Relaxed structures: Ga(010) on Al2O3(0001) (corundum structure)

The metal film is strained to fit the substrate, and the learned potential PET-MAD placed it. DFT then relaxed the substrate's upper half and the film's two nearest planes, with the rest of the film rigid.

The strained film alone (60 Ga atoms), relaxed in r2SCAN+rVV10:
60
Lattice="4.7521 0 0 -2.3761 20.5772 0 0 0 30.0101" pbc="T T F"
Ga 4.157 3.777 14.223
Ga -0.144 11.633 14.168
Ga 1.815 2.982 14.661
Ga -0.306 17.64 14.726
Ga 2.215 11.754 15.06
Ga 0.313 1.085 15.452
Ga 0.478 9.591 15.612
Ga 1.381 19.487 15.555
Ga 0.792 5.393 15.733
Ga 0.403 13.65 15.895
Ga -0.557 15.929 16.74
Ga 2.686 1.336 16.756
Ga 3.082 5.219 16.813
Ga 2.672 9.227 16.845
Ga 1.922 17.252 16.848
Ga -0.977 19.492 16.802
Ga -0.185 7.455 16.874
Ga -0.742 11.495 17.028
Ga -0.014 3.117 17.09
Ga 2.705 13.766 17.062
Ga 2.953 1.031 19.291
Ga 1.147 3.089 19.291
Ga 2.477 5.147 19.291
Ga 0.672 7.204 19.291
Ga 2.002 9.262 19.291
Ga 0.197 11.32 19.291
Ga 1.527 13.377 19.291
Ga -0.279 15.435 19.291
Ga 1.052 17.493 19.291
Ga -0.754 19.551 19.291
Ga 0.577 1.031 20.716
Ga 3.523 3.089 20.716
Ga 0.101 5.147 20.716
Ga 3.048 7.204 20.716
Ga -0.374 9.262 20.716
Ga 2.573 11.32 20.716
Ga -0.849 13.377 20.716
Ga 2.097 15.435 20.716
Ga -1.324 17.493 20.716
Ga 1.622 19.551 20.716
Ga 1.385 1.031 23.073
Ga 2.715 3.089 23.073
Ga 0.909 5.147 23.073
Ga 2.24 7.204 23.073
Ga 0.434 9.262 23.073
Ga 1.765 11.32 23.073
Ga -0.041 13.377 23.073
Ga 1.289 15.435 23.073
Ga -0.516 17.493 23.073
Ga 0.814 19.551 23.073
Ga 3.761 1.031 24.498
Ga 0.339 3.089 24.498
Ga 3.285 5.147 24.498
Ga -0.136 7.204 24.498
Ga 2.81 9.262 24.498
Ga -0.611 11.32 24.498
Ga 2.335 13.377 24.498
Ga -1.087 15.435 24.498
Ga 1.86 17.493 24.498
Ga -1.562 19.551 24.498

The substrate's slab alone (40 Al and 60 O atoms), relaxed in r2SCAN+rVV10:
100
Lattice="4.7521 0 0 -2.3761 20.5772 0 0 0 30.0101" pbc="T T F"
Al -0.002 2.741 5.5
Al 2.374 6.857 5.5
Al -0.002 10.972 5.5
Al 2.374 15.088 5.5
Al -0.002 19.203 5.5
O 1.569 0.101 5.658
O 3.876 1.307 5.658
O 1.678 2.702 5.659
O 3.945 4.216 5.658
O 1.5 5.422 5.658
O -0.698 6.817 5.659
O 1.569 8.332 5.658
O -0.876 9.537 5.658
O 1.678 10.933 5.659
O -0.807 12.447 5.658
O 1.5 13.653 5.658
O -0.698 15.048 5.659
O 1.569 16.563 5.658
O -0.876 17.768 5.658
O 1.678 19.164 5.659
Al 4.751 -0.002 6.536
Al 2.374 4.114 6.536
Al -0.002 8.229 6.536
Al 2.374 12.344 6.536
Al -0.002 16.46 6.536
Al 2.375 1.37 6.803
Al -0.001 5.486 6.803
Al 2.375 9.601 6.803
Al -0.001 13.716 6.803
Al 2.375 17.832 6.803
O 0.735 1.281 7.804
O 3.118 2.836 7.804
O 0.897 4.111 7.804
O 3.111 5.396 7.804
O 0.742 6.952 7.804
O 3.273 8.226 7.804
O 0.735 9.512 7.804
O 3.118 11.067 7.804
O 0.897 12.342 7.804
O 3.111 13.627 7.804
O 0.741 15.183 7.804
O -1.479 16.457 7.804
O 0.735 17.742 7.804
O -1.635 19.298 7.804
O 0.897 20.573 7.804
Al 0 2.744 8.661
Al 2.376 6.859 8.661
Al 0 10.974 8.661
Al 2.376 15.09 8.661
Al 0 19.205 8.661
Al 0 0 9.115
Al 2.376 4.115 9.115
Al 0 8.23 9.115
Al 2.376 12.346 9.115
Al 0 16.461 9.115
O 4.017 1.46 9.988
O 1.478 2.749 9.988
O 4.007 4.021 9.988
O 1.641 5.575 9.988
O 3.854 6.864 9.988
O 1.631 8.136 9.988
O -0.735 9.69 9.988
O 1.478 10.979 9.988
O -0.745 12.252 9.988
O 1.641 13.806 9.988
O -0.898 15.095 9.988
O 1.631 16.367 9.988
O -0.735 17.921 9.988
O 1.478 19.21 9.988
O -0.745 20.483 9.988
Al 2.375 1.371 10.989
Al -0.001 5.486 10.989
Al 2.375 9.602 10.989
Al -0.001 13.717 10.989
Al 2.375 17.833 10.989
Al -0.001 2.743 11.26
Al 2.375 6.858 11.26
Al -0.001 10.973 11.26
Al 2.375 15.089 11.26
Al -0.001 19.204 11.26
O 3.071 0.04 12.133
O 0.874 1.434 12.133
O 3.18 2.639 12.133
O 0.695 4.155 12.133
O 3.25 5.549 12.133
O 0.804 6.754 12.133
O 3.071 8.27 12.133
O 0.874 9.665 12.133
O 3.18 10.87 12.133
O 0.695 12.386 12.133
O -1.502 13.78 12.133
O 0.804 14.985 12.133
O -1.681 16.501 12.133
O 0.874 17.896 12.133
O -1.572 19.101 12.133
Al 4.751 -0.001 12.28
Al 2.375 4.114 12.28
Al -0.001 8.23 12.28
Al 2.375 12.345 12.28
Al -0.001 16.461 12.28

The strained film alone (60 Ga atoms), relaxed in r2SCAN+rVV10:
60
Lattice="4.7521 0 0 -2.3761 20.5772 0 0 0 30.0101" pbc="T T F"
Ga 1.077 0.934 14.11
Ga 2.454 3.072 14.093
Ga 0.602 5.049 14.11
Ga 1.979 7.188 14.093
Ga 0.127 9.165 14.11
Ga 1.504 11.303 14.093
Ga -0.348 13.28 14.11
Ga 1.029 15.418 14.093
Ga -0.824 17.396 14.11
Ga 0.554 19.534 14.093
Ga 3.426 0.927 15.75
Ga 0.107 3.061 15.751
Ga 2.951 5.043 15.75
Ga -0.369 7.177 15.751
Ga 2.476 9.158 15.75
Ga -0.844 11.292 15.751
Ga 2.001 13.274 15.75
Ga -1.319 15.408 15.751
Ga 1.526 17.389 15.75
Ga -1.794 19.523 15.751
Ga 2.671 0.971 18.187
Ga 0.865 3.029 18.187
Ga 2.196 5.086 18.187
Ga 0.39 7.144 18.187
Ga 1.72 9.202 18.187
Ga -0.085 11.26 18.187
Ga 1.245 13.317 18.187
Ga -0.561 15.375 18.187
Ga 0.77 17.433 18.187
Ga -1.036 19.491 18.187
Ga 0.295 0.971 19.611
Ga 3.241 3.029 19.611
Ga -0.181 5.086 19.611
Ga 2.766 7.144 19.611
Ga -0.656 9.202 19.611
Ga 2.291 11.26 19.611
Ga -1.131 13.317 19.611
Ga 1.815 15.375 19.611
Ga -1.606 17.433 19.611
Ga 1.34 19.491 19.611
Ga 1.103 0.971 21.968
Ga 2.433 3.029 21.968
Ga 0.628 5.086 21.968
Ga 1.958 7.144 21.968
Ga 0.152 9.202 21.968
Ga 1.483 11.26 21.968
Ga -0.323 13.317 21.968
Ga 1.007 15.375 21.968
Ga -0.798 17.433 21.968
Ga 0.532 19.491 21.968
Ga 3.479 0.971 23.393
Ga 0.057 3.029 23.393
Ga 3.004 5.086 23.393
Ga -0.418 7.144 23.393
Ga 2.528 9.202 23.393
Ga -0.893 11.26 23.393
Ga 2.053 13.317 23.393
Ga -1.369 15.375 23.393
Ga 1.578 17.433 23.393
Ga -1.844 19.491 23.393
